Relaxed structures from a DFT study of Ta((CH3)3CN)(CH3NCH2)(N(CH3)2)2 adsorbed on N-terminated ε-TaN(10-11)

They can include metastable forms and reference structures, such as a clean host or a free molecule. Learned potentials proposed many of the starting structures, and made any amorphous part.

A slab (C10H26N88Ta85), relaxed in rev-vdW-DF2 with the first 98 atoms held:
209
Lattice="14.9646 0 0 -5.2147 13.088 0 0 0 27.5" pbc="T T F"
N 11.251 1.442 6
N 1.955 3.312 6
N 7.623 5.182 6
N -1.673 7.051 6
N 3.996 8.921 6
N 9.664 10.791 6
N 0.368 12.661 6
Ta 7.607 0.112 6.553
Ta 13.276 1.981 6.553
Ta 3.98 3.851 6.553
Ta 9.648 5.721 6.553
Ta 0.352 7.59 6.553
Ta 6.02 9.46 6.553
Ta -3.276 11.33 6.553
N 3.023 0.073 6.961
Ta 1.599 1.541 6.961
N 8.692 1.943 6.961
Ta 7.267 3.411 6.961
N -0.604 3.812 6.961
Ta -2.029 5.281 6.961
N 5.064 5.682 6.961
Ta 3.64 7.15 6.961
N 10.732 7.552 6.961
Ta 9.308 9.02 6.961
N 1.436 9.422 6.961
Ta 0.012 10.89 6.961
N 7.105 11.291 6.961
Ta 5.68 12.76 6.961
Ta 4.886 1.101 7.369
Ta 10.555 2.971 7.369
Ta 1.259 4.841 7.369
Ta 6.927 6.711 7.369
Ta -2.369 8.58 7.369
Ta 3.3 10.45 7.369
Ta 8.968 12.32 7.369
N -0.182 1.239 7.922
N 5.487 3.109 7.922
N 11.155 4.979 7.922
N 1.859 6.848 7.922
N 7.527 8.718 7.922
N -1.769 10.588 7.922
N 3.9 12.457 7.922
N 6.716 0.673 8.447
N 12.385 2.542 8.447
N 3.089 4.412 8.447
N 8.757 6.282 8.447
N -0.539 8.151 8.447
N 5.129 10.021 8.447
N -4.167 11.891 8.447
Ta 8.741 1.212 9
Ta -0.555 3.081 9
Ta 5.113 4.951 9
Ta 10.782 6.821 9
Ta 1.486 8.69 9
Ta 7.154 10.56 9
Ta -2.142 12.43 9
Ta 12.029 0.772 9.408
N 4.157 1.173 9.408
Ta 2.733 2.641 9.408
N 9.826 3.043 9.408
Ta 8.401 4.511 9.408
N 0.529 4.912 9.408
Ta -0.895 6.381 9.408
N 6.198 6.782 9.408
Ta 4.773 8.251 9.408
N -3.098 8.652 9.408
Ta 10.442 10.12 9.408
N 2.57 10.521 9.408
Ta 1.146 11.99 9.408
N 8.239 12.391 9.408
Ta 0.352 0.332 9.816
Ta 6.02 2.201 9.816
Ta 11.689 4.071 9.816
Ta 2.393 5.941 9.816
Ta 8.061 7.811 9.816
Ta -1.235 9.68 9.816
Ta 4.433 11.55 9.816
N 10.248 0.469 10.369
N 0.952 2.339 10.369
N 6.62 4.209 10.369
N 12.289 6.078 10.369
N 2.993 7.948 10.369
N 8.661 9.818 10.369
N -0.635 11.688 10.369
N 7.85 1.772 10.894
N -1.446 3.642 10.894
N 4.223 5.512 10.894
N 9.891 7.382 10.894
N 0.595 9.251 10.894
N 6.263 11.121 10.894
N -3.033 12.991 10.894
Ta 4.206 0.442 11.447
Ta 9.875 2.312 11.447
Ta 0.579 4.181 11.447
Ta 6.247 6.051 11.447
Ta -3.049 7.921 11.447
Ta 2.619 9.79 11.447
Ta 8.288 11.66 11.447
N 5.288 2.282 11.848
Ta 3.864 3.737 11.842
Ta 7.514 -0.001 11.854
N 14.588 0.392 11.86
Ta 13.176 1.864 11.851
N 10.957 4.138 11.857
Ta 9.537 5.605 11.859
N 1.667 6.001 11.857
Ta 0.255 7.476 11.856
N 7.342 7.869 11.861
Ta 5.927 9.343 11.855
N -1.95 9.749 11.863
Ta -3.371 11.214 11.855
N 3.704 11.604 11.86
Ta 1.48 1.426 12.266
Ta 7.154 3.325 12.256
Ta 12.818 5.171 12.268
Ta 3.526 7.039 12.262
Ta 9.198 8.901 12.27
Ta -0.088 10.8 12.284
Ta 5.577 12.633 12.264
N 11.394 1.57 12.799
N 2.083 3.439 12.798
N 7.752 5.31 12.807
N -1.536 7.185 12.799
N 4.137 9.059 12.799
N 9.809 10.917 12.795
N 0.511 12.812 12.801
N 3.298 0.962 13.327
N 8.981 2.871 13.327
N -0.331 4.699 13.335
N 5.341 6.575 13.31
N 11.015 8.425 13.344
N 7.392 12.169 13.347
N 1.72 10.304 13.416
Ta 5.352 1.628 13.894
Ta 11.054 3.46 13.932
Ta 1.74 5.34 13.937
Ta 7.429 7.174 13.935
Ta -1.876 9.097 13.932
Ta 3.795 10.916 13.929
Ta 9.458 12.807 13.936
Ta 8.696 1.063 14.179
N 6.364 3.453 14.233
Ta 4.892 4.797 14.248
N 0.757 1.54 14.323
Ta -0.732 2.901 14.272
N 12.087 5.296 14.325
Ta 10.572 6.619 14.275
N 2.817 7.146 14.323
Ta 1.293 8.468 14.252
N 8.485 9 14.327
Ta 6.994 10.361 14.269
N -0.816 10.917 14.334
Ta -2.318 12.265 14.284
N 4.876 12.714 14.291
Ta 11.929 0.727 14.632
Ta 2.655 2.6 14.593
Ta -0.97 6.348 14.594
Ta 4.728 8.189 14.592
Ta 10.376 10.081 14.597
Ta 8.272 4.378 14.739
Ta 1.067 11.961 14.669
N 6.929 0.873 15.091
N 12.483 2.574 15.152
N 3.156 4.427 15.165
N 8.828 6.239 15.176
N -0.458 8.177 15.161
N 5.239 10.016 15.168
N -4.072 11.909 15.166
C 2.591 11.263 16.25
H 2.527 10.198 16.527
H 3.567 11.667 16.538
H 5.805 12.421 16.61
N 7.735 3.472 16.759
H 5.632 3.892 16.776
N 1.453 12.018 16.803
H 11.503 1.108 16.872
Ta 7.259 1.129 17.1
H 6.668 5.305 17.154
C 11.29 0.118 17.341
H 4.401 1.579 17.336
H 9.801 3.39 17.261
C 6.555 4.213 17.286
H 0.452 10.262 17.479
C 8.88 3.856 17.632
H 9.015 4.954 17.639
N 8.912 0.75 17.699
C 0.689 11.286 17.823
H 6.99 12.886 17.859
H -0.261 11.806 18.012
C 10.132 0.327 18.349
C 4.625 1.594 18.419
H 6.426 4.011 18.365
H 4.391 11.283 18.386
N 6.051 1.387 18.656
H 8.705 3.528 18.672
H 4.291 2.568 18.823
H 1.255 11.217 18.769
H 4.023 0.799 18.898
H 10.859 2.324 18.888
C 4.664 12.083 19.087
C 10.583 1.382 19.378
H 5.569 11.772 19.631
H 3.845 12.207 19.811
H 11.459 1.013 19.933
C 6.362 1.345 20.076
H 9.779 1.586 20.1
H 7.435 1.183 20.231
H 5.805 0.53 20.577
H 6.073 2.292 20.571

A slab (C10H26N88Ta85), relaxed in rev-vdW-DF2 with the first 98 atoms held:
209
Lattice="14.9646 0 0 -5.2147 13.088 0 0 0 27.5" pbc="T T F"
N 11.251 1.442 6
N 1.955 3.312 6
N 7.623 5.182 6
N -1.673 7.051 6
N 3.996 8.921 6
N 9.664 10.791 6
N 0.368 12.661 6
Ta 7.607 0.112 6.553
Ta 13.276 1.981 6.553
Ta 3.98 3.851 6.553
Ta 9.648 5.721 6.553
Ta 0.352 7.59 6.553
Ta 6.02 9.46 6.553
Ta -3.276 11.33 6.553
N 3.023 0.073 6.961
Ta 1.599 1.541 6.961
N 8.692 1.943 6.961
Ta 7.267 3.411 6.961
N -0.604 3.812 6.961
Ta -2.029 5.281 6.961
N 5.064 5.682 6.961
Ta 3.64 7.15 6.961
N 10.732 7.552 6.961
Ta 9.308 9.02 6.961
N 1.436 9.422 6.961
Ta 0.012 10.89 6.961
N 7.105 11.291 6.961
Ta 5.68 12.76 6.961
Ta 4.886 1.101 7.369
Ta 10.555 2.971 7.369
Ta 1.259 4.841 7.369
Ta 6.927 6.711 7.369
Ta -2.369 8.58 7.369
Ta 3.3 10.45 7.369
Ta 8.968 12.32 7.369
N -0.182 1.239 7.922
N 5.487 3.109 7.922
N 11.155 4.979 7.922
N 1.859 6.848 7.922
N 7.527 8.718 7.922
N -1.769 10.588 7.922
N 3.9 12.457 7.922
N 6.716 0.673 8.447
N 12.385 2.542 8.447
N 3.089 4.412 8.447
N 8.757 6.282 8.447
N -0.539 8.151 8.447
N 5.129 10.021 8.447
N -4.167 11.891 8.447
Ta 8.741 1.212 9
Ta -0.555 3.081 9
Ta 5.113 4.951 9
Ta 10.782 6.821 9
Ta 1.486 8.69 9
Ta 7.154 10.56 9
Ta -2.142 12.43 9
Ta 12.029 0.772 9.408
N 4.157 1.173 9.408
Ta 2.733 2.641 9.408
N 9.826 3.043 9.408
Ta 8.401 4.511 9.408
N 0.529 4.912 9.408
Ta -0.895 6.381 9.408
N 6.198 6.782 9.408
Ta 4.773 8.251 9.408
N -3.098 8.652 9.408
Ta 10.442 10.12 9.408
N 2.57 10.521 9.408
Ta 1.146 11.99 9.408
N 8.239 12.391 9.408
Ta 0.352 0.332 9.816
Ta 6.02 2.201 9.816
Ta 11.689 4.071 9.816
Ta 2.393 5.941 9.816
Ta 8.061 7.811 9.816
Ta -1.235 9.68 9.816
Ta 4.433 11.55 9.816
N 10.248 0.469 10.369
N 0.952 2.339 10.369
N 6.62 4.209 10.369
N 12.289 6.078 10.369
N 2.993 7.948 10.369
N 8.661 9.818 10.369
N -0.635 11.688 10.369
N 7.85 1.772 10.894
N -1.446 3.642 10.894
N 4.223 5.512 10.894
N 9.891 7.382 10.894
N 0.595 9.251 10.894
N 6.263 11.121 10.894
N -3.033 12.991 10.894
Ta 4.206 0.442 11.447
Ta 9.875 2.312 11.447
Ta 0.579 4.181 11.447
Ta 6.247 6.051 11.447
Ta -3.049 7.921 11.447
Ta 2.619 9.79 11.447
Ta 8.288 11.66 11.447
Ta 13.188 1.865 11.845
Ta 3.869 3.735 11.843
N 10.964 4.138 11.842
Ta -3.379 11.213 11.846
Ta 7.495 0.012 11.866
N 14.594 0.389 11.856
N 5.291 2.273 11.854
Ta 9.536 5.601 11.859
N 1.671 6.001 11.855
Ta 0.26 7.475 11.851
N 7.338 7.872 11.862
Ta 5.924 9.346 11.857
N -1.96 9.747 11.857
N 3.693 11.629 11.868
Ta 1.485 1.428 12.265
Ta 7.151 3.305 12.269
Ta 12.828 5.174 12.259
Ta 3.532 7.042 12.266
Ta 9.195 8.903 12.268
Ta -0.097 10.791 12.27
Ta 5.564 12.656 12.277
N 11.407 1.573 12.782
N 2.089 3.441 12.796
N 7.744 5.303 12.807
N -1.531 7.184 12.791
N 4.132 9.066 12.8
N 9.8 10.918 12.795
N 0.497 12.801 12.808
N 3.296 0.959 13.329
N 8.994 2.81 13.314
N -0.322 4.703 13.332
N 5.35 6.575 13.333
N 11.012 8.429 13.34
N 7.386 12.177 13.341
N 1.719 10.321 13.385
Ta 5.36 1.611 13.929
Ta 11.079 3.473 13.9
Ta 1.753 5.341 13.935
Ta 7.432 7.191 13.94
Ta -1.886 9.089 13.925
Ta 3.79 10.992 13.948
Ta 9.459 12.819 13.932
Ta 1.302 8.482 14.244
Ta -2.344 12.251 14.245
N 0.768 1.544 14.328
Ta -0.719 2.904 14.267
N 6.367 3.429 14.27
Ta 4.91 4.776 14.25
N 12.11 5.302 14.316
Ta 10.585 6.621 14.265
N 2.818 7.155 14.324
N 8.473 9.02 14.325
Ta 6.97 10.381 14.278
N -0.859 10.893 14.279
N 4.88 12.803 14.359
Ta 8.621 1.133 14.464
Ta 11.958 0.747 14.594
Ta 2.653 2.607 14.602
Ta 8.4 4.381 14.636
Ta -0.964 6.344 14.586
Ta 4.708 8.227 14.589
Ta 10.362 10.081 14.594
Ta 1.034 11.906 14.67
N 12.492 2.588 15.145
N -0.453 8.173 15.143
N 3.17 4.432 15.162
N 8.852 6.262 15.166
N 5.211 10.057 15.171
N -4.085 11.909 15.158
N 6.702 0.732 15.251
C 8.417 2.807 16.342
N 8.863 1.428 16.639
H 7.403 2.969 16.739
H 9.121 3.527 16.824
N 0.703 11.549 16.826
H 10.837 2.152 16.949
H -1.153 12.593 16.888
H 3.81 2.018 16.986
H 2.238 10.081 17.037
H -1.288 10.802 16.959
H 10.645 0.367 17.066
H 0.566 9.441 17.081
Ta 7.138 0.259 17.31
C 10.172 1.344 17.292
H 4.223 11.394 17.28
C -0.699 11.677 17.29
H 5.531 3.857 17.397
C 1.217 10.278 17.39
C 3.669 2.002 18.09
N 6.009 1.283 18.244
H 3.238 1.03 18.367
H 10.077 1.405 18.39
H 2.965 2.798 18.373
C 4.092 11.488 18.371
H -0.736 11.732 18.393
C 5.504 3.664 18.481
H 1.225 10.327 18.494
N 3.014 12.408 18.711
C 5.041 2.223 18.762
H 3.894 10.475 18.773
H 5.054 11.825 18.804
H 6.508 3.835 18.896
H 4.807 4.388 18.931
C 2.87 12.523 20.156
C 4.902 2.012 20.28
H 7.269 0.121 20.406
H 4.604 0.975 20.496
H 2.658 11.535 20.611
H 3.806 12.895 20.617
H 4.143 2.689 20.7
H 5.861 2.211 20.781

A slab (C10H26N88Ta85), relaxed in rev-vdW-DF2 with the first 98 atoms held:
209
Lattice="14.9646 0 0 -5.2147 13.088 0 0 0 27.5" pbc="T T F"
N 11.251 1.442 6
N 1.955 3.312 6
N 7.623 5.182 6
N -1.673 7.051 6
N 3.996 8.921 6
N 9.664 10.791 6
N 0.368 12.661 6
Ta 7.607 0.112 6.553
Ta 13.276 1.981 6.553
Ta 3.98 3.851 6.553
Ta 9.648 5.721 6.553
Ta 0.352 7.59 6.553
Ta 6.02 9.46 6.553
Ta -3.276 11.33 6.553
N 3.023 0.073 6.961
Ta 1.599 1.541 6.961
N 8.692 1.943 6.961
Ta 7.267 3.411 6.961
N -0.604 3.812 6.961
Ta -2.029 5.281 6.961
N 5.064 5.682 6.961
Ta 3.64 7.15 6.961
N 10.732 7.552 6.961
Ta 9.308 9.02 6.961
N 1.436 9.422 6.961
Ta 0.012 10.89 6.961
N 7.105 11.291 6.961
Ta 5.68 12.76 6.961
Ta 4.886 1.101 7.369
Ta 10.555 2.971 7.369
Ta 1.259 4.841 7.369
Ta 6.927 6.711 7.369
Ta -2.369 8.58 7.369
Ta 3.3 10.45 7.369
Ta 8.968 12.32 7.369
N -0.182 1.239 7.922
N 5.487 3.109 7.922
N 11.155 4.979 7.922
N 1.859 6.848 7.922
N 7.527 8.718 7.922
N -1.769 10.588 7.922
N 3.9 12.457 7.922
N 6.716 0.673 8.447
N 12.385 2.542 8.447
N 3.089 4.412 8.447
N 8.757 6.282 8.447
N -0.539 8.151 8.447
N 5.129 10.021 8.447
N -4.167 11.891 8.447
Ta 8.741 1.212 9
Ta -0.555 3.081 9
Ta 5.113 4.951 9
Ta 10.782 6.821 9
Ta 1.486 8.69 9
Ta 7.154 10.56 9
Ta -2.142 12.43 9
Ta 12.029 0.772 9.408
N 4.157 1.173 9.408
Ta 2.733 2.641 9.408
N 9.826 3.043 9.408
Ta 8.401 4.511 9.408
N 0.529 4.912 9.408
Ta -0.895 6.381 9.408
N 6.198 6.782 9.408
Ta 4.773 8.251 9.408
N -3.098 8.652 9.408
Ta 10.442 10.12 9.408
N 2.57 10.521 9.408
Ta 1.146 11.99 9.408
N 8.239 12.391 9.408
Ta 0.352 0.332 9.816
Ta 6.02 2.201 9.816
Ta 11.689 4.071 9.816
Ta 2.393 5.941 9.816
Ta 8.061 7.811 9.816
Ta -1.235 9.68 9.816
Ta 4.433 11.55 9.816
N 10.248 0.469 10.369
N 0.952 2.339 10.369
N 6.62 4.209 10.369
N 12.289 6.078 10.369
N 2.993 7.948 10.369
N 8.661 9.818 10.369
N -0.635 11.688 10.369
N 7.85 1.772 10.894
N -1.446 3.642 10.894
N 4.223 5.512 10.894
N 9.891 7.382 10.894
N 0.595 9.251 10.894
N 6.263 11.121 10.894
N -3.033 12.991 10.894
Ta 4.206 0.442 11.447
Ta 9.875 2.312 11.447
Ta 0.579 4.181 11.447
Ta 6.247 6.051 11.447
Ta -3.049 7.921 11.447
Ta 2.619 9.79 11.447
Ta 8.288 11.66 11.447
N 14.582 0.409 11.847
Ta 13.157 1.867 11.847
Ta 2.292 13.082 11.85
N 5.287 2.267 11.854
Ta 3.869 3.735 11.858
N 10.965 4.134 11.855
Ta 9.551 5.606 11.855
N 1.673 6.001 11.861
Ta 0.258 7.474 11.855
N 7.348 7.874 11.86
Ta 5.93 9.343 11.853
N -1.965 9.73 11.859
Ta -3.367 11.215 11.853
N 3.709 11.613 11.863
Ta 1.487 1.456 12.258
Ta 7.151 3.299 12.268
Ta 12.823 5.171 12.259
Ta 3.527 7.033 12.269
Ta 9.211 8.923 12.278
Ta -0.095 10.759 12.269
Ta 5.564 12.653 12.272
N 11.371 1.579 12.794
N 2.084 3.444 12.805
N 7.76 5.311 12.8
N -1.531 7.19 12.8
N 4.142 9.047 12.797
N 9.804 10.941 12.791
N 0.509 12.786 12.794
N 3.313 0.999 13.329
N 8.965 2.827 13.336
N -0.325 4.711 13.31
N 5.345 6.556 13.343
N 1.726 10.296 13.339
N 11.017 8.435 13.415
N 7.383 12.175 13.355
Ta 5.383 1.587 13.929
Ta 11.046 3.469 13.931
Ta 1.766 5.306 13.937
Ta 7.423 7.212 13.932
Ta -1.872 9.046 13.935
Ta 3.794 10.947 13.936
Ta 9.441 12.849 13.889
N 0.702 1.586 14.241
Ta -0.764 2.932 14.245
Ta -2.203 12.276 14.175
Ta 8.556 1.034 14.276
N 6.422 3.416 14.328
Ta 4.912 4.748 14.273
N 12.113 5.276 14.318
Ta 10.595 6.604 14.257
N 2.812 7.137 14.328
Ta 1.318 8.497 14.281
N 8.486 9.021 14.32
Ta 6.982 10.357 14.25
N -0.788 10.855 14.332
N 4.824 12.769 14.315
Ta 11.965 0.734 14.617
Ta 8.328 4.472 14.596
Ta -0.949 6.322 14.594
Ta 4.708 8.207 14.593
Ta 1.068 11.955 14.6
Ta 2.617 2.509 14.741
Ta 10.353 10.093 14.657
N -3.962 12.078 15.089
N 6.807 0.689 15.171
N 12.468 2.575 15.159
N 3.171 4.372 15.176
N 8.843 6.301 15.162
N -0.44 8.151 15.171
N 5.233 10.035 15.155
H 7.677 12.894 16.2
C -3.095 9.561 16.316
H -2.181 10.105 16.586
N 2.178 1.549 16.743
H -3.012 8.52 16.658
N 10.62 10.182 16.802
H 0.237 2.432 16.893
H 11.292 0.349 17.12
H 4.215 1.008 17.122
H 6.634 11.736 17.096
Ta -4.079 12.383 17.132
C 6.969 12.784 17.097
C 1.209 2.468 17.405
H 1.574 3.513 17.394
H 9.783 8.321 17.414
H -1.178 11.75 17.448
C 3.444 1.681 17.518
H 3.837 2.714 17.461
H 13.19 2.138 17.717
C 9.866 9.366 17.763
H 8.853 9.777 17.863
N 9.302 12.785 17.872
C 13.16 0.018 18.262
H 1.049 2.17 18.457
C -1.477 11.695 18.51
H 3.267 1.451 18.585
C 13.046 1.512 18.609
N -2.867 12.097 18.69
H 10.354 9.373 18.754
H -1.308 10.659 18.857
H 12.043 1.724 19.011
H -0.798 12.361 19.074
H 7.675 11.19 19.274
H 13.792 1.786 19.368
C 7.56 12.261 19.489
H 6.514 12.451 19.772
C -3.211 12.159 20.104
H -4.26 12.448 20.227
H 8.204 12.518 20.343
H -3.052 11.178 20.593
H -2.571 12.894 20.631
